Relaxed point defects in Co3Ga4ZnNi4 (P3m1)

Each is one defect in a periodic cell, named by the atoms that it adds and removes. Nearby atoms may have rearranged, and its site needn't be the most stable one. Unless it was free, the lattice is the bulk crystal's, which may come from another functional.

One Co vacancy (Co23Ga32Ni32Zn8, net moment 39.1 μB), relaxed in r2SCAN:
95
Lattice="-8.0902 0 0 12.1353 -7.0063 0 -24.2706 14.0126 19.899" pbc="T T T"
Co 2.025 -3.505 0.026
Co 6.065 -3.505 0.026
Co -8.09 0.003 0.026
Co -4.045 0 0
Co 0 -4.658 0.844
Co -2.011 -1.174 0.844
Co 2.011 -1.174 0.844
Co 4.045 -4.671 0.905
Co 6.097 -5.855 1.542
Co 10.084 -5.855 1.542
Co -4.045 -2.302 1.542
Co 0 -2.335 1.573
Ga 2.103 -3.55 2.504
Ga 5.987 -3.55 2.504
Ga -4.045 0 2.477
Ga -8.09 0.093 2.504
Co 0 -4.666 3.251
Co -2.018 -1.17 3.251
Co 2.018 -1.17 3.251
Zn 4.045 -2.411 4.071
Zn 0 -2.335 4.111
Zn -10.047 1.206 4.071
Zn -6.133 1.206 4.071
Ni -4.045 0 4.961
Ni 0 -0.034 5.01
Ni -14.128 3.52 5.01
Ni -10.142 3.52 5.01
Ga -8.09 2.335 5.647
Ga -6.056 -1.161 5.73
Ga -2.035 -1.161 5.73
Ga -4.045 2.322 5.73
Ni 4.045 -2.362 6.572
Ni -10.09 1.181 6.572
Ni -6.09 1.181 6.572
Ni -12.135 4.671 6.638
Ga -4.045 0 7.423
Ga -8.09 0.01 7.458
Ga -10.104 3.498 7.458
Ga -6.077 3.498 7.458
Ni -2.019 -1.17 8.256
Ni 2.019 -1.17 8.256
Ni -12.135 2.34 8.256
Ni -8.09 2.335 8.277
Ga -6.065 1.166 9.091
Ga -2.025 1.166 9.091
Ga -16.18 4.674 9.091
Ga -12.135 4.671 9.119
Ni -8.09 0.007 9.937
Ni -4.045 0 9.909
Ni -10.107 3.5 9.937
Ni -6.073 3.5 9.937
Ga -8.09 2.335 10.819
Ga -4.045 2.334 10.813
Ga -18.201 5.839 10.813
Ga -14.159 5.839 10.813
Ni -10.11 1.169 11.562
Ni -6.071 1.169 11.562
Ni -12.135 4.671 11.573
Ni -8.09 4.667 11.562
Zn -14.157 3.504 12.445
Zn -10.114 3.504 12.445
Zn -16.18 7.006 12.43
Zn -12.135 7.005 12.445
Ni -18.201 5.84 13.303
Ni -14.159 5.84 13.303
Ni -20.226 9.342 13.306
Ni -16.18 9.34 13.303
Ga -16.18 4.672 14.051
Ga -12.135 4.671 14.06
Ga -18.202 8.174 14.051
Ga -14.158 8.174 14.051
Ni -20.226 7.013 14.965
Ni -16.18 7.006 14.954
Ni -22.243 10.506 14.965
Ni -18.208 10.506 14.965
Ga -14.156 5.837 15.769
Ga -10.115 5.837 15.769
Ga -24.271 9.344 15.769
Ga -20.226 9.342 15.783
Ni -16.18 4.672 16.575
Ni -18.202 8.173 16.575
Ni -14.159 8.173 16.575
Ni -24.271 11.677 16.588
Ga -16.18 7.006 17.462
Ga -12.135 7.006 17.473
Ga -22.248 10.509 17.473
Ga -18.203 10.509 17.473
Co -24.271 9.343 18.308
Co -20.226 9.342 18.333
Co -26.292 12.844 18.308
Co -22.249 12.844 18.308
Co -22.24 8.179 19.083
Co -18.211 8.179 19.083
Co -24.271 11.677 19.11
Co -20.226 11.668 19.083
